Relaxed structures: Rh(001) on MoO3(100) (molybdite structure)

The metal film is strained to fit the substrate, and the learned potential PET-MAD placed it. DFT then relaxed the substrate's upper half and the film's two nearest planes, with the rest of the film rigid.

The substrate's slab alone (20 Mo and 60 O atoms), relaxed in r2SCAN+rVV10:
80
Lattice="-7.3532 3.9052 0 -3.6766 -7.8103 0 0 0 31.7656" pbc="T T F"
O -4.598 -5.724 5.5
O -8.274 -1.819 5.5
O -4.598 -1.819 5.5
O -0.921 -1.819 5.5
O -4.598 2.086 5.5
Mo -4.598 -5.56 7.159
Mo -8.274 -1.655 7.159
Mo -4.598 -1.655 7.159
Mo -0.921 -1.655 7.159
Mo -4.598 2.25 7.159
O -8.274 -3.825 7.38
O -4.598 -3.825 7.38
O -8.274 0.08 7.38
O -4.598 0.08 7.38
O -0.921 0.08 7.38
O -6.436 -5.859 7.696
O -2.76 -5.859 7.696
O -6.436 -1.954 7.696
O -2.76 -1.954 7.696
O -6.436 1.951 7.696
O -4.597 -5.857 9.528
O -8.274 -1.952 9.528
O -4.597 -1.952 9.528
O -0.921 -1.952 9.528
O -4.597 1.953 9.528
O -10.112 -3.985 9.838
O -6.436 -3.985 9.838
O -2.759 -3.985 9.838
O -6.436 -0.08 9.838
O -2.759 -0.08 9.838
Mo -6.435 -6.161 10.062
Mo -10.112 -2.256 10.062
Mo -6.435 -2.256 10.062
Mo -2.759 -2.256 10.062
Mo -6.435 1.65 10.062
O -6.434 -5.992 11.723
O -10.111 -2.087 11.723
O -6.434 -2.087 11.723
O -2.758 -2.087 11.723
O -6.434 1.818 11.723
O -8.272 -4.04 12.405
O -4.596 -4.04 12.405
O -8.272 -0.135 12.405
O -4.596 -0.135 12.405
O -0.919 -0.135 12.405
Mo -8.274 -4.209 14.065
Mo -4.597 -4.209 14.065
Mo -8.274 -0.304 14.065
Mo -4.597 -0.304 14.065
Mo -0.921 -0.304 14.065
O -4.598 -5.938 14.288
O -8.274 -2.033 14.288
O -4.598 -2.033 14.288
O -8.274 1.872 14.288
O -4.598 1.872 14.288
O -10.112 -3.905 14.599
O -6.436 -3.905 14.599
O -2.759 -3.905 14.599
O -6.436 0 14.599
O -2.759 0 14.599
O -8.275 -3.907 16.427
O -4.598 -3.907 16.427
O -8.275 -0.002 16.427
O -4.598 -0.002 16.427
O -0.921 -0.002 16.427
O -6.436 -5.777 16.744
O -2.76 -5.777 16.744
O -6.436 -1.872 16.744
O -2.76 -1.872 16.744
O -6.436 2.033 16.744
Mo -10.113 -3.607 16.965
Mo -6.437 -3.607 16.965
Mo -2.76 -3.607 16.965
Mo -6.437 0.298 16.965
Mo -2.76 0.298 16.965
O -10.113 -3.771 18.621
O -6.437 -3.771 18.621
O -2.76 -3.771 18.621
O -6.437 0.134 18.621
O -2.76 0.134 18.621

The strained film alone (40 Rh atoms), relaxed in r2SCAN+rVV10:
40
Lattice="-7.3532 3.9052 0 -3.6766 -7.8103 0 0 0 31.7656" pbc="T T F"
Rh -2.5 -4.767 20.977
Rh -5.073 -4.377 20.977
Rh -7.647 -3.986 20.977
Rh -10.22 -3.596 20.977
Rh -2.132 -2.034 20.977
Rh -4.705 -1.643 20.977
Rh -7.279 -1.253 20.977
Rh -1.764 0.7 20.977
Rh -4.338 1.09 20.977
Rh -6.911 1.481 20.977
Rh -3.973 -5.937 22.809
Rh -6.547 -5.547 22.809
Rh -3.606 -3.204 22.809
Rh -6.179 -2.813 22.809
Rh -8.753 -2.423 22.809
Rh -0.664 -0.861 22.809
Rh -3.238 -0.47 22.809
Rh -5.812 -0.079 22.809
Rh -8.385 0.311 22.809
Rh -5.444 2.654 22.809
Rh -2.503 -4.765 24.7
Rh -5.077 -4.375 24.7
Rh -7.651 -3.984 24.7
Rh -10.224 -3.594 24.7
Rh -2.136 -2.032 24.7
Rh -4.709 -1.641 24.7
Rh -7.283 -1.251 24.7
Rh -1.768 0.702 24.7
Rh -4.342 1.093 24.7
Rh -6.915 1.483 24.7
Rh -3.974 -5.937 26.594
Rh -6.548 -5.546 26.594
Rh -3.606 -3.203 26.594
Rh -6.18 -2.813 26.594
Rh -8.754 -2.422 26.594
Rh -0.665 -0.86 26.594
Rh -3.239 -0.47 26.594
Rh -5.812 -0.079 26.594
Rh -8.386 0.311 26.594
Rh -5.445 2.655 26.594
